Relaxed crystal structures

RbP3O8 (P-3), relaxed in r2SCAN:
{"group": "P-3", "cell": {"a": 4.531, "c": 8.755}, "sites": [["Rb", "1a", 0, 0, 0], ["P", "1b", 0, 0, 0.5], ["P", "2d", "1/3", "2/3", 0.3222], ["O", "2d", "1/3", "2/3", 0.1536], ["O", "6g", 0.0448, 0.3216, 0.3865]]}

RbP3O8 (Pc), relaxed in r2SCAN:
{"group": "Pc", "cell": {"a": 7.179, "b": 12.841, "c": 4.734, "beta": 98.67}, "sites": [["Rb", "2a", 0.3, 0.248, 0.623], ["P", "2a", -0.0577, 0.0697, 0.031], ["P", "2a", -0.049, 0.4302, 0.0568], ["P", "2a", 0.7514, 0.2496, 0.1815], ["O", "2a", 0.8745, 0.0161, 0.2999], ["O", "2a", 0.1393, 0.1, 1.0577], ["O", "2a", 0.7874, 0.1548, 0.9593], ["O", "2a", 0.8885, 0.4793, 0.3362], ["O", "2a", 0.1461, 0.3968, 0.0776], ["O", "2a", 0.7916, 0.3485, 0.974], ["O", "2a", 0.9043, 0.2466, 0.4269], ["O", "2a", 0.5486, 0.2503, 0.1957]]}

BaZnP2O7 (P-1), relaxed in r2SCAN:
{"group": "P-1", "cell": {"a": 5.31, "b": 7.358, "c": 7.594, "alpha": 102.55, "beta": 92.47, "gamma": 94.1}, "sites": [["Ba", "2i", 0.2015, 0.2765, 0.432], ["Zn", "2i", 0.2001, 0.1127, 0.8956], ["P", "2i", 0.2976, 0.7687, 0.2853], ["P", "2i", 0.2942, 0.6888, 0.8998], ["O", "2i", 0.0682, 0.8854, 0.2975], ["O", "2i", 0.1105, 0.8447, 0.9068], ["O", "2i", 0.2137, 0.5222, 0.7536], ["O", "2i", 0.2704, 0.6274, 0.0899], ["O", "2i", 0.2958, 0.6518, 0.4255], ["O", "2i", 0.4325, 0.2315, 0.104], ["O", "2i", 0.4556, 0.1091, 0.7038]]}
